Relaxed structures from a DFT study of C on As's site at the As core of the 30° Shockley partial in GaAs (F-43m)

They can include metastable forms and reference structures, such as a clean host or a free molecule. Learned potentials proposed many of the starting structures, and made any amorphous part.

The defect in the dipole's cell (As287CGa288, charge -1), relaxed in r2SCAN:
576
Lattice="21.4436 -19.6645 0.9696 20.3312 19.6645 -0.8532 0 0 16.0337" pbc="T T T"
As 12.496 9.409 -0.361
Ga 28.704 10.292 -0.313
As 17.194 6.131 -0.185
As 24.153 6.132 -0.153
Ga 19.516 6.944 -0.152
Ga 26.458 6.955 -0.208
As 19.494 9.396 -0.165
As 26.427 9.406 -0.211
Ga 14.831 10.217 -0.234
Ga 21.812 10.214 -0.16
As 14.859 12.678 -0.206
Ga 24.125 13.491 -0.172
Ga 17.253 3.679 -0.12
Ga 24.216 3.679 -0.1
As 21.816 12.663 -0.123
Ga 17.193 13.487 -0.132
As 24.244 15.933 -0.121
Ga 15.193 0.406 0.047
Ga 22.019 0.402 0.044
As 17.263 15.943 -0.045
Ga 19.599 16.771 -0.02
As 12.948 -0.463 0.131
Ga 26.858 -2.855 0.235
Ga 12.911 -2.925 0.257
As 10.67 -3.898 0.421
As 31.646 -3.582 0.394
Ga 6.299 -3.071 0.366
As 8.353 -6.932 0.54
Ga 10.706 -6.298 0.477
Ga 31.625 -6.065 0.495
As 6.165 -0.536 0.808
Ga 34.005 -2.805 0.861
Ga 3.951 0.391 0.95
As 41.231 -0.428 1.097
Ga 38.943 0.408 1.16
As 4.241 2.849 1.202
As 34.165 -0.362 1.28
Ga 6.587 3.686 1.273
As 6.638 6.145 1.373
Ga 34.49 3.751 1.504
As 34.525 6.192 1.534
Ga 8.983 6.929 1.557
Ga 11.329 10.256 1.617
As 11.423 2.805 1.682
As 32.189 3.003 1.673
As 13.688 6.13 1.72
Ga 29.9 7.027 1.663
As 29.874 9.472 1.673
As 9.579 -0.651 1.757
Ga 13.736 3.671 1.797
Ga 27.678 3.689 1.848
As 27.62 6.146 1.788
Ga 16.016 6.946 1.804
As 16.004 9.403 1.784
As 22.965 9.392 1.842
Ga 18.332 10.216 1.837
Ga 25.273 10.218 1.803
As 25.272 12.663 1.824
As 18.427 2.855 1.909
As 25.38 2.861 1.908
Ga 20.74 3.672 1.919
As 20.679 6.124 1.861
Ga 22.992 6.942 1.852
As 18.35 12.672 1.874
Ga 20.674 13.49 1.888
Ga 23.1 16.764 1.915
As 23.215 -0.418 2.046
As 30.043 -0.404 1.954
Ga 25.516 0.407 2.007
As 20.76 15.944 1.959
As 16.262 -0.418 2.108
Ga 11.747 0.386 2.066
Ga 18.562 0.405 2.066
As 18.736 -16.791 2.208
Ga 21.051 -15.965 2.174
As 21.035 -3.686 2.188
Ga 16.371 -2.873 2.204
Ga 23.348 -2.87 2.19
As 21.11 -13.508 2.251
Ga 16.498 -12.669 2.311
Ga 23.432 -12.693 2.26
As 16.5 -10.219 2.334
As 23.451 -10.234 2.289
Ga 18.809 -9.407 2.29
Ga 25.775 -9.416 2.333
As 18.785 -6.954 2.272
As 25.767 -6.957 2.306
Ga 14.142 -6.156 2.347
Ga 21.097 -6.14 2.256
As 14.07 -3.703 2.281
As 28.051 -3.676 2.284
Ga 30.374 -2.817 2.32
Ga 28.093 -6.133 2.377
Ga 9.545 -3.043 2.405
Ga 32.171 0.662 2.376
As 30.45 -10.257 2.484
Ga 11.868 -9.434 2.464
As 11.853 -6.996 2.493
As 32.796 -6.931 2.535
Ga 7.252 -6.185 2.604
As 7.229 -3.75 2.568
Ga 7.483 0.368 2.705
Ga 35.139 -6.148 2.757
As 35.198 -3.69 2.844
Ga 37.558 -2.891 2.937
As 2.853 -0.434 2.964
Ga 0.569 0.409 3.029
As 37.794 -0.436 3.147
Ga 35.511 0.369 3.245
As 7.792 2.797 3.253
As 35.618 2.858 3.46
Ga 10.159 3.576 3.605
As 10.162 6.066 3.593
Ga 33.376 6.993 3.559
As 12.496 9.406 3.649
Ga 31.08 3.862 3.685
As 31.042 6.278 3.672
Ga 12.49 6.929 3.698
Ga 28.735 10.236 3.717
As 14.921 2.852 3.845
As 28.839 2.868 3.84
As 17.188 6.125 3.825
Ga 26.463 6.956 3.799
As 19.492 9.394 3.844
As 26.431 9.404 3.797
Ga 14.829 10.222 3.776
Ga 21.811 10.211 3.85
As 14.853 12.685 3.806
Ga 24.144 13.481 3.848
As 21.913 2.854 3.933
Ga 17.247 3.67 3.894
Ga 24.216 3.674 3.908
As 24.158 6.127 3.854
Ga 19.511 6.939 3.858
As 21.825 12.666 3.883
Ga 17.189 13.489 3.88
As 24.195 15.938 3.922
Ga 22.053 0.403 4.04
Ga 28.912 0.387 3.978
As 17.259 15.945 3.968
Ga 19.598 16.77 3.981
As 19.757 -0.419 4.061
As 26.625 -0.418 4.056
Ga 15.043 0.406 4.085
As 22.195 -16.791 4.17
Ga 17.582 -15.965 4.23
Ga 24.528 -15.971 4.176
As 17.555 -3.69 4.207
As 24.526 -3.691 4.219
Ga 19.86 -2.871 4.179
As 12.72 -0.439 4.193
As 17.64 -13.506 4.299
As 24.59 -13.51 4.266
Ga 19.952 -12.687 4.263
Ga 26.919 -12.687 4.334
As 19.964 -10.229 4.292
Ga 15.343 -9.41 4.349
Ga 22.282 -9.415 4.289
As 15.32 -6.961 4.336
As 22.263 -6.958 4.27
Ga 17.622 -6.142 4.277
Ga 24.583 -6.145 4.295
Ga 12.924 -2.89 4.295
Ga 26.845 -2.863 4.252
As 13.044 -10.238 4.435
As 26.951 -10.224 4.353
As 29.299 -6.931 4.409
As 31.663 -3.579 4.4
Ga 29.286 -9.406 4.46
Ga 10.667 -6.145 4.49
Ga 31.631 -6.063 4.501
As 10.627 -3.669 4.502
As 8.378 -6.985 4.605
Ga 6.18 -2.913 4.67
As 6.426 -0.449 4.807
Ga 34.048 -2.841 4.855
Ga 4.103 0.402 4.931
Ga 32.255 0.661 4.862
As 41.168 -0.428 5.124
Ga 38.879 0.41 5.2
As 4.254 2.862 5.202
As 34.379 -0.425 5.276
Ga 6.603 3.662 5.254
As 6.649 6.129 5.365
Ga 34.511 3.756 5.485
As 34.532 6.197 5.545
As 32.224 2.989 5.637
Ga 8.987 6.927 5.558
Ga 11.33 10.258 5.625
As 11.38 2.781 5.713
As 13.675 6.112 5.734
Ga 29.9 7.016 5.71
As 29.885 9.45 5.716
Ga 13.716 3.647 5.814
Ga 27.668 3.69 5.828
As 27.615 6.144 5.799
Ga 16.007 6.936 5.813
As 15.999 9.395 5.79
Ga 18.328 10.209 5.845
Ga 25.273 10.201 5.815
As 30.242 -0.345 5.948
As 18.434 2.856 5.916
As 25.372 2.858 5.919
Ga 20.745 3.671 5.927
As 20.68 6.123 5.868
Ga 22.993 6.938 5.858
As 22.962 9.388 5.851
As 25.26 12.648 5.851
As 18.351 12.665 5.879
Ga 20.675 13.484 5.897
Ga 23.055 16.776 5.95
Ga 18.584 0.406 6.04
Ga 25.478 0.404 6.046
As 20.736 15.94 5.973
As 16.293 -0.423 6.058
As 23.187 -0.422 6.074
As 18.723 -16.79 6.219
Ga 21.041 -15.962 6.184
As 21.026 -3.688 6.202
Ga 16.397 -2.876 6.208
Ga 23.339 -2.873 6.202
As 21.105 -13.505 6.26
Ga 16.502 -12.665 6.318
Ga 23.427 -12.685 6.269
As 16.499 -10.215 6.347
As 23.452 -10.227 6.297
Ga 18.808 -9.405 6.302
Ga 25.778 -9.409 6.345
As 18.781 -6.952 6.287
As 25.775 -6.948 6.315
Ga 14.155 -6.163 6.346
Ga 21.093 -6.141 6.268
As 14.107 -3.71 6.283
As 28.074 -3.656 6.288
Ga 30.402 -2.779 6.318
Ga 11.617 0.376 6.272
Ga 11.874 -9.443 6.442
As 11.862 -7.006 6.439
Ga 28.104 -6.119 6.384
As 30.452 -10.259 6.49
As 32.794 -6.93 6.546
Ga 7.231 -6.205 6.638
Ga 9.515 -3.02 6.628
As 7.214 -3.766 6.71
Ga 35.137 -6.144 6.777
As 35.192 -3.685 6.878
As 2.885 -0.421 6.914
Ga 7.352 0.419 6.949
Ga 37.552 -2.879 6.958
Ga 0.595 0.413 6.991
As 37.718 -0.418 7.202
As 9.515 -0.627 7.261
Ga 35.42 0.444 7.334
As 7.758 2.843 7.288
As 35.603 2.903 7.48
Ga 10.144 3.597 7.632
As 10.154 6.079 7.605
Ga 33.369 7.001 7.57
Ga 31.082 3.744 7.678
As 31.062 6.199 7.685
Ga 12.487 6.933 7.708
As 12.496 9.408 7.657
Ga 28.721 10.237 7.736
As 28.811 2.892 7.84
As 17.194 6.132 7.833
Ga 26.456 6.945 7.813
As 26.426 9.394 7.811
Ga 14.832 10.217 7.784
As 14.862 12.678 7.811
Ga 28.998 0.447 7.912
As 14.942 2.85 7.852
As 21.909 2.852 7.945
Ga 17.254 3.68 7.899
Ga 24.215 3.673 7.919
As 24.15 6.125 7.865
Ga 19.515 6.942 7.866
As 19.491 9.395 7.854
Ga 21.809 10.209 7.861
As 21.813 12.661 7.897
Ga 17.198 13.488 7.886
Ga 24.128 13.472 7.876
As 24.151 15.926 7.945
As 26.697 -0.406 8.033
As 17.276 15.944 7.975
Ga 19.618 16.772 8.009
As 19.716 -0.417 8.081
Ga 15.204 0.409 8.07
Ga 22.018 0.399 8.061
As 22.199 -16.789 8.171
Ga 17.585 -15.961 8.246
Ga 24.529 -15.964 8.181
As 17.544 -3.686 8.233
As 24.535 -3.683 8.224
Ga 19.851 -2.869 8.196
As 12.962 -0.462 8.159
As 17.64 -13.502 8.309
As 24.591 -13.507 8.268
Ga 19.952 -12.686 8.274
Ga 26.927 -12.705 8.335
As 19.968 -10.228 8.3
Ga 22.285 -9.413 8.299
As 22.269 -6.956 8.278
Ga 17.611 -6.14 8.291
Ga 24.589 -6.139 8.301
Ga 12.974 -2.925 8.308
Ga 26.857 -2.855 8.252
As 26.953 -10.236 8.358
Ga 15.332 -9.409 8.362
As 15.305 -6.957 8.355
As 29.295 -6.936 8.417
As 31.648 -3.582 8.41
As 13.023 -10.216 8.452
Ga 29.285 -9.412 8.467
Ga 10.727 -6.309 8.489
Ga 31.625 -6.065 8.511
As 10.747 -3.902 8.499
As 8.387 -6.998 8.62
Ga 6.115 -2.913 8.785
Ga 34.009 -2.805 8.876
As 6.151 -0.436 8.889
Ga 3.914 0.43 8.988
As 41.24 -0.427 9.12
Ga 38.948 0.407 9.178
As 4.224 2.876 9.221
As 34.166 -0.362 9.295
Ga 6.587 3.668 9.291
As 6.639 6.132 9.389
Ga 34.491 3.75 9.522
As 34.526 6.192 9.553
Ga 8.982 6.924 9.575
Ga 11.329 10.254 9.634
As 11.419 2.801 9.702
As 32.19 3.002 9.691
As 13.687 6.128 9.738
Ga 29.901 7.028 9.7
As 29.876 9.472 9.735
As 9.578 -0.651 9.79
Ga 13.733 3.669 9.815
As 27.62 6.146 9.811
Ga 16.015 6.945 9.823
As 16.004 9.403 9.802
Ga 25.274 10.219 9.825
As 18.427 2.855 9.927
As 25.381 2.861 9.928
Ga 20.74 3.672 9.937
Ga 27.678 3.689 9.868
As 20.679 6.125 9.879
Ga 22.993 6.943 9.87
As 22.965 9.393 9.861
Ga 18.332 10.215 9.857
As 18.35 12.672 9.893
As 25.274 12.664 9.864
Ga 20.675 13.49 9.916
As 30.043 -0.404 9.97
Ga 25.516 0.408 10.025
As 20.758 15.944 10.008
Ga 23.097 16.766 10.009
As 16.267 -0.418 10.132
As 23.215 -0.418 10.064
Ga 11.751 0.383 10.093
Ga 18.565 0.406 10.086
As 18.737 -16.792 10.225
Ga 21.05 -15.964 10.194
As 21.036 -3.686 10.206
Ga 16.38 -2.872 10.241
Ga 23.349 -2.869 10.208
As 21.11 -13.507 10.268
Ga 16.499 -12.669 10.328
Ga 23.431 -12.693 10.28
As 23.451 -10.233 10.306
Ga 18.809 -9.407 10.307
Ga 25.775 -9.416 10.348
As 18.785 -6.954 10.291
As 25.767 -6.957 10.322
Ga 21.097 -6.14 10.274
As 14.082 -3.702 10.343
As 28.051 -3.676 10.299
Ga 30.375 -2.817 10.335
As 16.5 -10.219 10.352
Ga 14.143 -6.155 10.372
Ga 28.092 -6.133 10.393
Ga 9.545 -3.047 10.448
Ga 32.171 0.66 10.391
As 30.45 -10.261 10.501
Ga 11.868 -9.429 10.489
As 11.851 -6.99 10.523
As 32.795 -6.933 10.552
Ga 7.252 -6.178 10.652
Ga 35.139 -6.149 10.773
As 7.237 -3.744 10.778
Ga 7.493 0.364 10.804
As 35.198 -3.691 10.859
Ga 37.558 -2.891 10.953
As 2.855 -0.432 11.004
Ga 0.569 0.41 11.059
As 37.795 -0.437 11.163
Ga 35.512 0.367 11.26
As 7.79 2.797 11.286
As 35.619 2.857 11.476
Ga 10.159 3.569 11.633
As 10.16 6.061 11.612
Ga 33.378 6.996 11.578
Ga 31.083 3.857 11.706
As 31.047 6.273 11.698
Ga 12.487 6.925 11.717
As 12.494 9.402 11.666
As 17.188 6.124 11.843
Ga 26.466 6.968 11.82
As 26.435 9.42 11.819
Ga 14.827 10.219 11.794
Ga 28.72 10.299 11.765
As 14.849 12.683 11.823
As 14.918 2.848 11.863
As 28.84 2.868 11.858
Ga 17.245 3.669 11.912
Ga 24.218 3.68 11.926
As 24.162 6.135 11.872
Ga 19.512 6.941 11.876
As 19.495 9.395 11.863
Ga 21.815 10.217 11.872
As 21.828 12.669 11.905
Ga 17.184 13.487 11.899
Ga 24.143 13.498 11.898
Ga 28.912 0.386 11.995
As 21.916 2.858 11.95
As 17.246 15.943 11.99
As 24.27 15.945 11.985
Ga 19.581 16.768 12.011
As 19.761 -0.417 12.08
As 26.626 -0.418 12.073
Ga 15.039 0.402 12.105
Ga 22.056 0.406 12.059
As 22.194 -16.79 12.191
Ga 17.583 -15.966 12.248
Ga 24.527 -15.969 12.209
As 17.565 -3.691 12.235
As 24.527 -3.691 12.235
Ga 19.868 -2.87 12.201
As 12.717 -0.444 12.216
As 17.641 -13.506 12.315
As 24.589 -13.509 12.289
Ga 19.953 -12.687 12.281
Ga 26.919 -12.689 12.349
As 19.965 -10.229 12.309
Ga 22.283 -9.415 12.307
As 22.264 -6.959 12.288
Ga 17.622 -6.143 12.297
Ga 24.584 -6.145 12.311
Ga 12.869 -2.897 12.341
Ga 26.846 -2.863 12.268
As 26.951 -10.225 12.367
Ga 15.345 -9.41 12.368
As 15.32 -6.962 12.359
As 29.299 -6.932 12.424
As 31.662 -3.58 12.415
As 13.046 -10.235 12.456
Ga 29.285 -9.407 12.476
Ga 10.642 -6.115 12.504
Ga 31.631 -6.064 12.516
As 10.551 -3.645 12.587
As 8.347 -6.911 12.689
Ga 34.046 -2.843 12.87
As 6.456 -0.514 12.894
Ga 32.257 0.656 12.877
Ga 4.135 0.369 12.971
Ga 6.344 -3.04 13.064
As 41.16 -0.43 13.146
Ga 38.874 0.412 13.219
As 4.265 2.842 13.221
As 34.381 -0.428 13.291
Ga 6.601 3.673 13.279
As 6.648 6.137 13.382
Ga 34.512 3.755 13.501
As 34.534 6.196 13.561
Ga 8.987 6.928 13.574
Ga 11.329 10.257 13.641
As 11.367 2.754 13.735
As 32.227 2.982 13.654
Ga 29.898 7.026 13.726
As 29.884 9.462 13.732
Ga 13.704 3.632 13.832
Ga 27.669 3.693 13.844
As 13.67 6.102 13.751
As 27.616 6.148 13.816
Ga 16.002 6.93 13.83
As 15.996 9.39 13.807
Ga 25.304 10.267 13.832
As 18.437 2.86 13.932
As 25.374 2.861 13.936
Ga 20.749 3.681 13.943
As 20.691 6.136 13.885
Ga 23.006 6.963 13.875
As 22.99 9.42 13.868
Ga 18.325 10.205 13.862
As 18.345 12.661 13.896
As 25.334 12.725 13.87
Ga 20.668 13.481 13.914
As 30.243 -0.347 13.964
As 20.727 15.935 13.992
Ga 23.054 16.746 13.967
As 16.294 -0.422 14.075
As 23.189 -0.421 14.091
Ga 18.585 0.409 14.056
Ga 25.479 0.407 14.063
As 18.722 -16.789 14.238
Ga 21.041 -15.962 14.206
As 21.033 -3.688 14.221
Ga 16.389 -2.875 14.225
Ga 23.345 -2.872 14.22
As 21.105 -13.505 14.278
Ga 16.505 -12.666 14.335
Ga 23.427 -12.687 14.291
As 23.452 -10.228 14.316
Ga 18.81 -9.406 14.319
As 18.784 -6.953 14.304
As 25.775 -6.948 14.331
Ga 21.095 -6.141 14.286
As 14.098 -3.712 14.3
As 28.075 -3.657 14.304
Ga 30.402 -2.781 14.335
Ga 11.571 0.333 14.287
As 16.502 -10.217 14.364
Ga 25.778 -9.409 14.36
Ga 14.142 -6.164 14.363
Ga 28.104 -6.119 14.4
As 30.451 -10.258 14.506
Ga 11.871 -9.427 14.458
As 11.847 -6.992 14.453
As 32.792 -6.93 14.563
Ga 7.227 -5.798 14.671
C 7.239 -3.769 14.715
Ga 9.151 -3.136 14.687
Ga 35.134 -6.145 14.793
As 35.182 -3.686 14.895
As 2.874 -0.442 14.929
Ga 37.538 -2.879 14.975
Ga 0.595 0.412 15.007
Ga 7.36 0.465 14.982
As 37.711 -0.419 15.219
As 9.465 -0.696 15.267
As 7.765 2.875 15.311
Ga 35.416 0.444 15.351
As 35.603 2.903 15.497
Ga 10.148 3.606 15.648
As 10.158 6.086 15.622
Ga 33.37 7.001 15.583
Ga 31.083 3.74 15.691
As 31.066 6.194 15.693
Ga 12.488 6.935 15.724
Ga 28.999 0.446 15.929
As 14.94 2.847 15.867
As 28.812 2.891 15.855
As 26.698 -0.406 16.049
As 21.911 2.855 15.961
As 19.717 -0.416 16.097
As 22.203 -16.792 16.189
Ga 24.54 -15.98 16.201
As 17.547 -3.686 16.242
As 24.538 -3.683 16.242
Ga 19.853 -2.868 16.21
Ga 17.584 -15.96 16.263
As 17.64 -13.502 16.327
As 24.594 -13.517 16.287
Ga 19.952 -12.686 16.292
As 19.969 -10.228 16.318
Ga 22.286 -9.412 16.316
As 22.27 -6.956 16.295
Ga 17.61 -6.14 16.305
Ga 24.59 -6.139 16.318
Ga 26.924 -12.7 16.352
As 26.952 -10.233 16.375
Ga 15.333 -9.41 16.377
As 15.305 -6.959 16.367
As 29.295 -6.935 16.434
As 13.024 -10.215 16.462
Ga 29.284 -9.41 16.484
